Relaxed structures: Mn3Pd on amorphous ZrO2

The learned potential PET-MAD made the oxide and the electrode by melting and quenching. DFT then relaxed the atoms toward forces of 0.1 eV/Å.

A periodic stack of oxide and electrode (Mn72O84Pd24Zr42), relaxed in r2SCAN:
222
Lattice="10.5 0 0 0 10.5 0 0 0 25.0346" pbc="T T T"
Zr 4.937 0.704 0.088
Zr 2.121 7.947 0.1
Zr 2.167 2.614 0.29
Zr 9.739 0.203 0.36
Zr 10.097 5.66 0.539
Zr 7.514 2.854 0.618
O 3.473 4.123 0.647
O 0.904 9.444 0.783
O 3.701 6.616 0.884
O 6.348 6.936 1.25
O 6.049 9.553 1.217
O 3.363 9.143 1.348
O 3.339 1.304 1.401
O 0.699 1.471 1.365
O 1.003 4.081 1.445
O 1.112 6.759 1.529
O 8.809 4.216 1.565
O 6.088 1.649 1.739
O 6.11 4.286 1.698
O 8.789 9.391 1.831
O 8.612 1.495 1.911
Zr 2.547 5.365 2.088
O 9.163 6.66 2.151
Zr 2.027 0.011 2.312
Zr 4.818 7.969 2.271
Zr 7.235 0.004 2.655
Zr 7.475 5.686 2.747
Zr 10.182 2.709 2.896
Zr 5.636 3.105 3.418
O 3.732 4.345 3.449
O 3.13 6.979 3.429
Zr 9.571 8.163 3.453
O 5.698 6.63 3.677
O 5.685 9.265 3.696
O 0.702 9.441 3.653
O 1.495 1.84 3.761
O 4.153 1.868 4.019
O 10.329 4.371 3.983
O 3.121 9.827 3.967
O 6.573 1.291 4.225
O 7.194 4.221 4.18
O 8.11 6.974 4.374
O 8.207 9.529 4.372
O 9.495 1.598 4.5
O 0.416 7.043 4.781
Zr 2.067 8.26 4.913
Zr 4.609 0.203 5.045
Zr 4.279 5.896 5.046
Zr 2.954 3.114 5.21
Zr 6.636 8.076 5.238
O 4.977 3.942 5.527
O 2.399 5.209 5.542
Zr 0.745 1.027 5.588
O 4.073 7.958 5.612
Zr 0.3 5.088 5.746
Zr 7.933 0.775 5.794
O 1.032 3.042 6.048
O 3.016 1.129 6.089
O 6.287 9.991 6.101
O 6.043 6.309 6.201
O 1.204 9.507 6.309
O 7.318 2.454 6.607
Zr 7.043 4.425 6.576
O 9.656 0.47 6.755
O 9.038 4.886 6.831
Pd 8.336 7.63 7.681
Mn 10.149 9.459 7.739
Pd 4.002 8.367 7.789
Mn 3.348 0.521 7.925
Pd 3.494 3.15 8.085
Mn 5.791 6.584 8.089
Mn 1.841 9.653 8.093
Pd 5.851 10.261 8.21
Pd 0.518 7.075 8.293
Pd 3.078 5.94 8.536
Pd 6.114 2.462 8.555
Pd 0.963 1.394 8.667
Pd 0.995 4.136 8.789
Mn 9.155 5.232 8.83
Pd 8.9 2.531 8.881
Mn 5.323 4.721 8.979
Pd 8.32 10.279 9.205
Mn 7.325 5.819 9.495
Mn 6.744 8.2 9.594
Mn 2.291 8.264 9.789
Mn 0.134 9.463 9.81
Mn 3.897 9.772 9.901
Mn 3.388 1.494 10.009
Mn 4.715 7.51 10.127
Mn 9.054 7.747 10.183
Mn 3.008 4.136 10.393
Mn 0.314 5.973 10.539
Pd 6.193 0.827 10.642
Mn 10.034 1.085 10.758
Mn 4.7 3.034 10.842
Pd 7.246 3.587 10.846
Mn 9.86 3.721 10.793
Mn 1.383 2.408 10.896
Mn 5.079 5.447 10.941
Mn 1.819 10.497 11.013
Mn 2.835 6.326 11.081
Mn 8.757 5.648 11.416
Mn 6.862 7.15 11.577
Mn 0.79 7.999 11.57
Mn 7.892 9.673 11.632
Mn 5.52 9.085 11.661
Mn 1.32 4.461 11.899
Mn 3.145 8.7 11.994
Mn 4.108 0.55 12.068
Mn 10.142 10.098 12.289
Mn 8.977 7.862 12.452
Pd 8.344 1.663 12.584
Mn 2.935 2.423 12.629
Mn 6.413 5.125 12.639
Mn 3.736 4.713 12.835
Mn 0.366 2.169 12.873
Mn 4.632 6.985 12.863
Mn 9.48 4.037 12.989
Pd 5.591 2.617 13.081
Mn 10.383 6.155 13.089
Mn 2.087 6.559 13.061
Mn 6.41 0.2 13.276
Pd 2.055 10.454 13.551
Mn 6.722 8.111 13.714
Mn 7.995 6.085 13.808
Mn 4.497 9.405 13.785
Mn 0.448 8.452 13.893
Mn 8.555 9.749 13.937
Mn 1.409 4.346 14.116
Pd 7.523 3.662 14.511
Mn 2.788 8.059 14.509
Mn 4.266 1.002 14.577
Mn 5.612 5.746 14.616
Mn 10.357 0.423 14.665
Mn 3.565 3.315 14.668
Mn 9.088 7.678 14.918
Mn 1.69 2.071 14.986
Mn 3.344 5.81 15.076
Mn 8.197 1.294 15.237
Mn 10.14 2.926 15.252
Mn 9.816 5.104 15.329
Mn 1.013 6.452 15.291
Mn 5.092 7.935 15.3
Mn 6.576 9.914 15.326
Mn 5.896 1.559 15.808
Mn 0.974 9.098 15.972
Mn 3.339 9.795 15.974
Mn 2.196 4.284 16.319
Pd 7.558 5.74 16.308
Mn 9.136 9.764 16.286
Pd 5.231 3.944 16.361
Mn 1.281 0.512 16.674
Mn 2.482 7.372 16.675
Pd 3.49 1.851 16.841
Mn 9.802 1.497 16.897
Pd 7.162 8.212 16.955
Mn 5.042 10.188 16.978
Pd 7.664 3.051 17.08
Pd 9.998 7.371 17.148
Pd 4.832 6.39 17.187
Mn 7.579 0.452 17.305
Zr 10.048 4.466 17.986
O 1.677 4.063 18.299
O 1.764 0.755 18.498
O 10.102 2.304 18.613
O 2.664 7.57 18.578
O 0.172 6.159 18.946
O 4.884 9.934 18.852
O 8.296 4.172 19.042
O 7.213 6.757 19.039
Zr 2.793 9.539 19.014
O 7.323 0.691 19.159
O 4.428 5.222 19.333
Zr 2.521 5.68 19.429
Zr 6.604 8.622 19.544
Zr 6.408 5.072 19.569
Zr 1.473 2.441 19.697
O 3.543 2.099 20.041
Zr 8.486 2.308 20.04
Zr 5.341 1.093 20.131
O 1.107 9.265 20.177
O 6.394 2.9 20.263
Zr 10.349 7.662 20.308
O 8.556 8.666 20.275
O 5.194 7.67 20.628
O 10.402 3.323 20.918
O 2.289 4.165 21.032
O 1.674 6.662 21.088
O 3.46 9.874 21.087
O 6.329 9.956 21.263
O 9.304 0.817 21.366
O 1.55 1.424 21.575
O 6.711 5.168 21.576
O 9.664 6.133 21.567
O 5.045 1.711 22.044
O 8.216 2.893 22.095
Zr 8.434 9.62 22.104
Zr 1.483 9.9 22.138
Zr 3.227 2.638 22.187
Zr 4.733 8.663 22.256
O 10.287 8.731 22.258
Zr 0.881 5.227 22.364
Zr 6.301 3.262 22.487
O 7.411 7.86 22.681
Zr 10.134 2.257 22.751
Zr 8.157 5.883 22.871
O 4.451 4.154 23.133
O 2.727 8.738 23.331
O 1.476 3.321 23.45
O 0.399 0.488 23.655
O 9.742 4.653 23.668
O 5.298 7.022 23.815
O 5.472 9.701 23.857
O 3.334 1.507 23.97
O 1.222 6.321 24.07
O 6.955 4.519 24.17
O 8.286 9.824 24.205
O 6.208 2.039 24.284
O 9.07 2.055 24.531
O 8.582 6.813 24.681
Zr 6.964 8.253 24.716
Zr 5.063 5.281 24.805

A periodic stack of oxide and electrode (Mn72O84Pd24Zr42), relaxed in r2SCAN:
222
Lattice="10.5 0 0 0 10.5 0 0 0 25.8473" pbc="T T T"
Zr 6.64 8.549 0.032
O 10.402 8.681 0.146
Zr 4.073 0.102 0.549
Zr 8.048 1.826 0.555
Zr 3.724 3.544 0.627
O 0.315 5.485 0.622
O 5.992 6.708 0.918
O 7.594 10.26 0.867
O 7.144 3.673 1.238
O 1.857 2.796 1.309
Zr 9.92 7.035 1.299
O 5.11 9.059 1.449
O 9.719 2.926 1.484
O 2.215 10.384 1.527
O 2.691 7.638 1.813
O 10.231 0.402 1.892
O 4.713 1.6 1.865
O 4.128 4.936 2.068
O 8.79 5.617 2.448
Zr 4.514 7.282 2.373
O 8.242 8.081 2.496
O 7.738 1.63 2.694
Zr 8.486 10.049 2.739
Zr 0.873 2.006 2.849
Zr 8.248 3.719 2.999
O 0.151 7.751 3.119
Zr 1.858 8.948 3.121
Zr 5.744 1.364 3.679
O 6.184 3.426 3.923
O 3.754 8.826 3.88
O 6.715 10.094 3.9
O 2.533 3.024 3.996
O 10.072 3.154 3.981
O 1.386 0.395 4.095
Zr 3.912 4.584 4.051
O 5.358 6.394 4.163
Zr 8.891 6.819 4.166
O 2.702 6.084 4.334
O 9.292 10.126 4.658
O 8.226 4.808 4.848
O 4.174 0.944 4.993
O 10.421 6.154 5.366
O 7.694 7.853 5.428
O 1.587 8.693 5.466
O 6.85 1.52 5.644
O 4.453 3.638 5.842
Zr 10.171 4.024 5.84
Zr 3.673 9.564 5.812
Zr 7.511 10.128 5.886
Zr 0.431 10.446 5.947
Zr 2.776 2.312 5.967
Zr 6.691 3.615 5.994
Zr 5.822 7.129 5.991
O 0.626 2.022 6.108
Zr 1.903 6.554 6.12
O 1.726 4.441 6.248
O 5.656 9.28 6.363
O 3.789 7.453 6.45
O 6.271 5.43 6.82
O 2.469 0.365 6.899
O 8.559 3.324 6.893
O 9.203 10.315 7.113
Pd 9.908 7.045 7.454
Pd 4.418 3.107 8.017
Pd 0.408 1.974 8.339
Pd 1.034 4.688 8.362
Pd 3.395 8.056 8.581
Mn 8.874 3.562 8.706
Pd 5.511 9.876 8.773
Mn 2.665 0.325 8.927
Pd 7.356 7.587 8.896
Mn 9.333 10.293 8.936
Pd 6.363 4.883 8.985
Pd 6.921 1.822 9.107
Mn 9.165 5.51 9.321
Pd 3.517 5.403 9.46
Mn 1.041 6.944 9.498
Mn 2.399 3.026 9.826
Mn 9.669 8.006 9.753
Mn 1.434 9.301 9.823
Mn 7.78 9.856 10.134
Mn 4.783 2.531 10.256
Mn 0.063 3.506 10.359
Mn 9.258 1.597 10.471
Mn 1.048 1.069 10.561
Mn 5.577 7.939 10.632
Mn 7.946 3.87 10.714
Mn 3.752 9.588 10.651
Mn 1.439 5.235 10.969
Mn 7.139 6.16 11.016
Mn 2.795 7.538 10.977
Mn 5.719 0.513 11.059
Mn 3.272 1.291 11.19
Mn 10.075 9.739 11.225
Mn 5.833 4.075 11.438
Mn 9.534 5.753 11.394
Mn 4.728 6.048 11.542
Mn 3.403 3.952 11.645
Mn 0.429 7.633 11.665
Mn 8.244 8.062 11.691
Mn 7.155 1.975 11.772
Mn 1.967 9.75 12.077
Mn 1.418 2.92 12.192
Mn 6.113 9.199 12.165
Mn 8.269 0.059 12.291
Pd 9.368 3.151 12.645
Mn 0.191 0.948 12.675
Mn 4.835 2.259 12.802
Mn 2.932 5.942 12.933
Mn 4.086 7.992 12.892
Mn 7.765 5.283 12.971
Mn 6.287 6.998 13.071
Mn 4.225 10.354 13.145
Mn 2.687 1.542 13.428
Pd 0.601 5.058 13.439
Mn 1.698 7.832 13.465
Mn 6.958 3.255 13.582
Mn 4.997 4.747 13.558
Pd 9.507 7.138 13.686
Mn 10.375 9.497 13.708
Mn 6.307 0.723 13.885
Mn 7.827 9.073 13.935
Mn 2.885 3.808 14.021
Pd 8.825 1.186 14.517
Mn 0.575 2.529 14.51
Mn 5.727 8.867 14.543
Mn 1.936 10.239 14.471
Mn 4.527 6.594 14.869
Mn 4.78 2.547 14.982
Mn 8.734 3.968 15.023
Mn 3.327 8.551 15.017
Mn 2.168 6.266 15.099
Pd 7.472 6.755 15.353
Mn 4.419 0.428 15.453
Mn 6.329 4.515 15.483
Mn 2.452 1.812 15.707
Mn 9.238 8.814 15.75
Mn 0.402 0.543 15.798
Mn 7.006 2.434 15.811
Mn 1.19 4.078 15.795
Mn 1.012 8.347 15.75
Mn 6.921 10.429 16.022
Pd 10.207 6.138 16.074
Pd 3.706 4.542 16.321
Mn 9.609 2.623 16.649
Mn 5.21 8.684 16.693
Mn 8.826 0.31 16.96
Pd 2.645 10.03 17.045
Pd 3.155 7.277 17.152
Mn 7.45 8.516 17.217
Pd 5.735 6.287 17.322
Mn 1.077 2.682 17.367
Pd 8.236 4.718 17.371
Pd 3.852 1.911 17.649
Mn 5.441 10.394 17.664
Pd 5.85 3.543 17.752
Mn 7.946 1.9 17.872
Pd 0.088 9.409 17.884
Zr 0.648 5.41 18.44
O 2.193 6.547 18.923
O 7.624 8.28 19.035
O 1.062 3.479 19.089
O 0.31 0.478 19.492
O 9.741 6.242 19.471
O 5.567 10.412 19.65
O 8 1.797 19.795
O 5.206 3.205 19.76
O 2.515 9.356 19.885
Zr 7.576 10.157 19.898
Zr 10.086 2.321 20.019
Zr 3.758 0.191 20.639
Zr 2.95 7.242 20.609
Zr 8.442 7.152 20.628
Zr 6.989 3.522 20.665
O 4.566 6.066 20.712
O 2.867 2.008 20.936
Zr 3.66 3.91 20.975
O 9.204 9.072 20.97
O 9.302 3.839 21.053
O 7.317 5.471 21.113
Zr 0.576 9.886 21.128
O 2.151 5.297 21.341
O 1.395 8.026 21.74
O 6.694 7.964 21.655
O 10.074 1.217 21.849
O 7.251 0.177 21.91
O 4.183 8.931 21.954
O 5.426 4.031 22.104
O 2.217 10.458 22.301
Zr 5.736 6.351 22.46
O 7.578 2.798 22.576
O 9.246 6.63 22.599
O 4.764 1.038 22.68
O 3.202 3.541 23.002
Zr 8.863 4.566 22.963
Zr 5.936 9.502 22.974
O 3.564 6.755 23.122
Zr 8.699 0.732 23.304
Zr 2.723 1.598 23.403
Zr 2.48 8.553 23.408
Zr 2.049 5.358 23.464
O 0.297 4.336 23.614
O 0.022 9.749 23.558
Zr 5.66 2.7 23.711
O 7.051 5.304 23.726
O 7.953 9.345 24.044
O 1.152 7.159 24.146
O 5.887 7.666 24.091
Zr 9.627 8.004 24.058
O 7.034 1.583 24.654
O 1.297 1.847 24.735
O 5.365 9.926 24.928
O 2.587 9.992 24.885
O 8.762 3.955 25.047
O 4.033 1.866 25.102
O 9.512 1.153 25.171
O 5.326 4.103 25.225
O 2.439 4.492 25.292
O 8.396 7.039 25.596
Zr 0.349 3.674 25.695
Zr 0.696 0.042 25.796
Zr 7.059 5.211 25.765

A periodic stack of oxide and electrode (Mn72O84Pd24Zr42), relaxed in r2SCAN:
222
Lattice="10.5 0 0 0 10.5 0 0 0 25.6465" pbc="T T T"
O 4.202 2.988 0.076
O 9.243 4.203 0.058
Zr 1.906 5.421 0.114
Zr 4.05 8.233 0.092
Zr 8.144 2.379 0.203
O 0.852 0.707 0.352
Zr 2.334 2.108 0.637
O 5.176 6.518 0.73
O 8.768 0.529 0.817
O 6.27 1.515 0.78
O 6.931 4.125 1.059
O 2.692 6.991 1.26
O 7.02 8.851 1.268
O 8.371 6.471 1.404
O 2.061 3.93 1.51
O 0.417 5.93 1.587
O 3.755 1.04 1.808
Zr 5.294 3.26 1.769
O 9.73 8.861 1.755
Zr 9.312 4.739 2.135
Zr 5.691 10.399 2.097
Zr 10.258 0.478 2.21
O 9.144 2.592 2.231
O 4.429 8.733 2.196
Zr 0.979 7.643 2.538
O 1.377 1.804 2.732
O 4.165 4.634 2.832
O 1.402 9.661 2.799
Zr 4.423 6.726 2.884
Zr 8.003 7.983 2.889
O 5.9 2.011 3.204
O 6.5 6.617 3.157
O 7.216 9.919 3.439
Zr 2.779 0.465 3.591
Zr 2.164 3.793 3.644
O 0.121 4.062 3.774
O 2.449 6.999 3.831
O 9.923 7.22 3.843
O 8.034 4.457 3.896
O 9.505 0.654 4.085
O 3.38 2.35 4.308
O 4.61 10.415 4.337
Zr 9.171 2.679 4.47
O 4.789 6.578 4.92
O 7.775 7.992 4.999
Zr 5.408 2.345 5.142
Zr 6.808 5.763 5.054
Zr 7.841 10.182 5.329
O 7.449 1.745 5.439
O 2.462 4.64 5.438
O 2.163 10.438 5.56
O 5.802 4.153 5.704
Zr 2.855 6.58 5.814
Zr 9.601 7.365 5.915
O 10.423 2.13 6.079
O 1.005 7.178 6.309
O 9.588 9.5 6.322
Zr 4.239 9.933 6.331
O 8.415 5.821 6.354
O 6.253 9.838 6.48
Zr 0.583 0.364 6.7
O 4.372 1.499 6.683
O 3.676 8.124 6.859
Pd 2.943 4.093 7.476
Pd 0.48 2.991 8.145
Mn 3.469 1.62 8.251
Pd 5.61 3.986 8.314
Pd 8.363 3.986 8.272
Pd 7.181 1.61 8.491
Pd 10.295 5.704 8.46
Pd 6.612 9.541 8.587
Pd 4.083 8.404 8.96
Pd 6.293 6.775 9.092
Pd 1.945 10.306 9.131
Mn 3.84 5.777 9.201
Pd 1.583 7.489 9.305
Mn 4.623 0.832 9.597
Pd 9.796 0.802 9.609
Mn 1.849 4.815 9.559
Mn 3.54 3.079 9.832
Mn 8.669 6.414 10.107
Mn 7.205 4.754 10.268
Mn 1.493 2.012 10.377
Mn 8.209 2.728 10.445
Mn 10.414 3.702 10.508
Mn 7.703 8.465 10.529
Mn 10.158 8.699 10.473
Mn 5.884 2.573 10.558
Mn 7.36 0.324 10.71
Mn 4.955 4.917 10.714
Mn 5.412 9.509 10.795
Mn 2.864 6.406 11.132
Mn 2.933 8.828 11.136
Mn 0.459 5.862 11.179
Mn 3.304 0.722 11.442
Mn 5.075 7.418 11.416
Mn 0.878 10.477 11.49
Mn 2.256 4.061 11.619
Mn 8.907 4.758 11.838
Mn 10.066 2.038 12.039
Mn 6.862 6.333 12.044
Mn 9.118 7.295 12.025
Mn 1.052 7.92 12.036
Mn 9.128 10.088 11.96
Mn 5.56 0.96 12.086
Mn 4.167 2.878 12.219
Mn 6.464 3.931 12.356
Mn 1.817 1.949 12.696
Mn 7.14 8.86 12.697
Pd 7.732 1.837 12.852
Mn 4.399 5.315 12.853
Mn 4.706 9.421 12.905
Mn 0.394 3.815 13.214
Mn 1.964 5.801 13.249
Mn 3.498 7.492 13.201
Pd 2.226 9.63 13.407
Mn 10.271 5.986 13.617
Mn 8.431 4.21 13.843
Mn 9.969 8.515 13.776
Mn 0.313 0.476 13.92
Mn 5.695 7.513 13.993
Pd 3.726 1.141 14.104
Mn 2.751 3.878 14.064
Mn 8.076 6.79 14.06
Mn 4.882 3.453 14.349
Mn 6.247 5.152 14.26
Mn 8.762 10.49 14.294
Pd 6.228 0.125 14.519
Mn 9.525 2.321 14.604
Mn 1.477 7.591 14.767
Mn 7.739 8.628 15.094
Mn 1.16 2.579 15.171
Mn 3.897 6.089 15.154
Mn 3.914 8.759 15.232
Pd 7.069 2.689 15.412
Mn 10.11 4.287 15.612
Mn 1.486 5.5 15.715
Mn 9.913 6.805 15.688
Mn 8.006 5.293 15.885
Mn 10.186 9.182 15.915
Mn 1.852 9.98 15.851
Mn 6.313 6.768 15.995
Mn 3.201 3.501 16.189
Mn 10.31 1.075 16.338
Mn 5.785 8.868 16.339
Pd 4.87 1.52 16.466
Pd 7.945 0.115 16.717
Mn 2.584 7.661 16.743
Pd 5.512 4.507 16.812
Mn 8.91 2.732 17.068
Pd 2.322 1.42 17.223
Mn 2.95 5.151 17.313
Mn 4.724 7.101 17.396
Pd 8.466 7.855 17.406
Mn 0.318 2.996 17.493
Pd 3.769 9.695 17.733
Pd 9.75 5.392 17.81
Mn 0.876 7.408 17.836
Mn 0.857 9.451 17.799
Zr 6.155 1.395 18.65
O 7.778 2.685 18.613
O 7.425 10.31 18.98
O 5.376 6.734 19.07
O 3.01 4.831 19.17
O 0.45 3.021 19.454
Zr 5.039 4.742 19.503
O 7.91 7.907 19.533
O 1.251 6.963 19.631
O 4.995 2.709 19.746
Zr 5.92 8.614 19.691
O 0.519 10.077 19.659
O 5.079 0.031 19.838
O 9.611 5.227 20.042
Zr 9 9.686 20.142
Zr 8.79 3.312 20.206
Zr 1.224 4.911 20.163
Zr 2.22 8.751 20.227
O 7.029 4.749 20.583
O 9.316 1.338 20.778
O 4.067 8.113 20.777
Zr 1.047 1.429 20.916
O 2.692 0.144 20.98
Zr 8.207 6.517 21.045
O 2.735 2.629 21.22
Zr 4.402 1.33 21.304
O 6.658 1.977 21.446
O 9.643 8.085 21.387
O 6.488 7.552 21.643
O 4.635 5.081 21.66
O 7.705 9.921 21.708
O 2.088 5.559 21.865
O 0.639 3.517 22.075
O 1.924 8.089 22.215
O 8.476 3.447 22.278
Zr 3.767 6.824 22.394
Zr 6.299 3.85 22.496
O 0.499 0.516 22.589
Zr 8.169 1.273 22.684
O 9.291 5.9 22.665
O 5.15 0.127 22.878
Zr 2.687 3.852 22.943
O 4.523 2.778 22.987
Zr 0.187 7.405 23.043
Zr 6.435 8.974 23.161
Zr 9.952 4.1 23.704
O 4.78 7.854 23.797
O 6.758 5.125 23.895
O 6.83 2.382 24.071
O 3.245 5.58 24.143
O 9.389 2.118 24.225
O 7.609 10.368 24.199
O 10.19 8.875 24.316
Zr 1.362 10.319 24.267
O 0.499 5.922 24.418
O 2.93 1.099 24.472
O 7.5 7.75 24.498
Zr 5.068 1.326 24.645
O 1.527 3.518 24.627
O 2.336 8.711 24.877
Zr 6.936 6.043 25.642
Zr 8.557 9.177 25.599
O 5.039 9.975 25.588

A periodic stack of oxide and electrode (Mn72O84Pd24Zr42), relaxed in r2SCAN:
222
Lattice="10.5 0 0 0 10.5 0 0 0 25.6625" pbc="T T T"
O 4.41 2.376 0.106
Zr 6.928 5.547 0.31
Zr 8.807 8.854 0.334
Zr 3.467 7.262 0.46
O 4.763 8.873 0.509
O 2.464 0.283 0.575
Zr 9.779 3.856 0.644
O 8.362 2.18 0.738
O 1.04 2.545 0.903
Zr 6.311 2.139 1.121
O 5.084 6.157 1.093
O 7.305 7.572 1.116
O 1.748 8.125 1.052
O 0.704 5.074 1.196
O 10.354 10.294 1.175
O 6.211 4.09 1.736
O 9.772 7.654 1.682
O 5.206 0.59 1.75
O 8.404 5.15 1.848
O 7.794 10.01 1.796
O 3.142 3.888 1.926
Zr 5.919 9.222 2.244
Zr 1.769 9.789 2.29
Zr 0.917 6.587 2.472
Zr 9.148 0.982 2.615
O 3.099 6.707 2.581
O 9.7 3.043 2.747
Zr 4.47 5.077 2.774
Zr 1.479 2.957 3.03
Zr 8.263 7.061 3.025
O 7.248 1.881 3.12
O 3.682 9.395 3.195
O 0.692 0.789 3.339
Zr 7.677 3.888 3.411
O 3.08 1.818 3.54
O 6.188 7.655 3.534
O 1.31 8.377 3.725
O 1.583 4.842 3.814
O 5.562 3.852 4.017
O 10.049 6.406 3.978
O 6.128 10.216 4.246
O 7.671 5.608 4.428
O 8.539 8.5 4.399
Zr 4.058 0.507 4.605
Zr 3.162 7.608 4.592
O 9.048 0.798 4.662
O 4.08 5.767 4.743
O 0.711 2.824 5.142
Zr 7.198 1.241 5.421
Zr 0.556 0.793 5.515
O 7.828 3.27 5.466
Zr 6.629 8.432 5.492
O 2.427 0.117 5.605
Zr 10.073 7.643 5.67
O 4.55 8.579 5.667
O 5.177 1.878 5.765
Zr 1.258 4.698 5.818
O 1.658 6.843 5.821
Zr 4.824 4.034 5.87
O 10.477 9.48 6.178
O 2.938 3.834 6.389
Zr 7.98 5.045 6.519
O 8.117 7.207 6.462
O 7.058 10.076 6.608
O 6.016 5.334 6.74
O 10.026 5.463 6.74
Pd 4.517 8.442 7.877
Pd 2.098 6.61 8.072
Pd 7.982 1.905 8.214
Pd 5.183 1.956 8.2
Pd 0.137 10.061 8.277
Pd 8.63 8.288 8.392
Mn 6.673 10.127 8.442
Pd 2.765 3.566 8.548
Pd 6.475 6.654 8.462
Mn 10.102 5.736 8.719
Pd 2.569 0.971 8.836
Pd 10.482 2.282 8.993
Pd 7.902 4.307 9.353
Pd 4.25 5.656 9.365
Mn 0.332 7.679 9.582
Pd 2.422 8.957 9.576
Mn 4.731 10.287 9.57
Mn 0.909 4.674 9.727
Mn 8.456 10.384 9.801
Mn 6.485 1.157 10.194
Mn 8.387 6.606 10.236
Mn 6.79 8.5 10.241
Mn 5.705 3.543 10.318
Mn 4.585 7.998 10.307
Mn 0.493 0.233 10.535
Mn 2.004 6.404 10.621
Mn 1.853 2.432 10.732
Mn 4.244 1.929 10.815
Mn 6.228 6.135 10.889
Mn 3.281 4.169 10.984
Mn 9.435 8.706 10.952
Mn 9.664 3.584 11.155
Mn 9.28 1.318 11.33
Mn 10.221 6.256 11.399
Mn 2.478 0.326 11.586
Mn 5.081 10.153 11.629
Mn 1.122 8.395 11.734
Mn 4.013 6.283 11.919
Mn 1.16 4.301 12.031
Mn 7.805 4.884 11.968
Mn 3.25 8.558 12.225
Pd 7.508 9.99 12.179
Mn 5.351 4.205 12.288
Pd 6.999 2.253 12.423
Mn 8.03 7.323 12.381
Mn 5.638 8.096 12.393
Mn 0.646 1.916 12.789
Mn 0.14 10.116 12.842
Mn 2.861 2.574 12.896
Mn 1.709 6.39 13.1
Mn 4.425 0.927 13.191
Mn 9.218 3.264 13.322
Mn 9.762 5.439 13.334
Mn 3.377 4.72 13.385
Mn 6.118 6.156 13.419
Mn 10.164 7.822 13.565
Mn 8.97 0.911 13.719
Mn 2.281 0.206 13.778
Mn 3.933 7.147 14.083
Mn 5.162 2.791 14.199
Mn 1.028 4.037 14.246
Mn 7.1 4.254 14.205
Mn 6.455 0.421 14.306
Mn 1.847 8.496 14.299
Mn 6.541 8.552 14.322
Mn 8.668 9.194 14.399
Mn 4.284 9.43 14.456
Pd 8.104 6.639 14.927
Mn 4.96 5.063 14.974
Mn 1.734 1.821 15.137
Mn 10.029 2.149 15.12
Mn 7.364 2.261 15.174
Mn 0.224 10.347 15.169
Mn 2.439 5.724 15.344
Mn 0.336 6.236 15.258
Mn 3.164 3.484 15.449
Mn 4.331 0.962 15.744
Pd 9.247 4.33 15.73
Mn 8.521 0.401 16.059
Pd 5.543 7.27 16.243
Mn 2.959 7.926 16.238
Mn 0.44 8.272 16.16
Mn 6.12 9.796 16.212
Mn 2.374 10.249 16.237
Mn 5.25 3.104 16.276
Mn 7.991 8.623 16.477
Pd 6.87 4.866 16.809
Pd 1.187 4.079 16.979
Mn 3.024 1.941 17.166
Mn 4.224 9.487 17.183
Pd 0.419 1.311 17.309
Pd 3.929 5.202 17.288
Mn 1.657 6.813 17.314
Mn 9.765 9.521 17.354
Pd 6.508 1.357 17.457
Pd 9.396 6.682 17.456
O 7.951 5.285 18.772
O 4.182 9.009 18.994
O 2.855 2.151 19.085
O 10.267 9.632 19.11
O 1.87 7.07 19.192
O 0.369 4.367 19.386
Zr 6.073 5.149 19.547
O 3.893 5.296 19.503
Zr 3.31 0.269 19.619
Zr 2.296 4.011 19.572
O 5.77 7.18 19.694
O 7.614 0.057 19.902
O 5.628 3.203 19.87
O 8.56 2.552 20.091
Zr 6.123 9.167 20.064
Zr 3.694 7.224 20.2
Zr 9.101 4.594 20.278
Zr 0.392 7.998 20.271
Zr 9.612 0.665 20.369
O 5.1 0.494 20.498
Zr 6.721 1.855 20.745
O 2.078 9.674 20.741
O 0.557 1.773 21.238
O 9.756 6.553 21.194
O 7.116 4.997 21.312
O 4.497 8.622 21.534
O 10.004 9.398 21.542
O 2.189 4.205 21.608
O 2.035 7.31 21.802
O 7.034 8.603 21.853
O 4.575 6.01 21.951
O 8.328 0.88 22.287
O 9.473 4.13 22.297
O 6.482 2.587 22.611
Zr 0.748 3.127 22.661
Zr 2.664 9.16 22.694
Zr 5.873 4.528 22.979
Zr 8.601 9.412 22.967
Zr 2.894 5.716 23.13
Zr 9.719 5.983 23.306
Zr 5.626 8.146 23.339
O 4.344 9.986 23.625
O 4.037 4.1 23.683
O 0.931 5.148 23.67
O 1.345 10.075 23.796
O 3.526 7.606 23.97
Zr 7.884 1.942 24.095
O 1.957 2.285 24.113
O 6.264 6.285 24.093
O 9.543 7.897 24.09
O 9.937 2.592 24.41
O 7.123 8.915 24.409
O 9.145 0.078 24.632
O 6.822 3.763 24.805
O 6.412 0.985 25.041
O 8.891 5.292 24.999
Zr 0.635 0.867 25.147
O 2.845 5.553 25.27
Zr 4.343 0.324 25.451
Zr 2.837 3.524 25.554
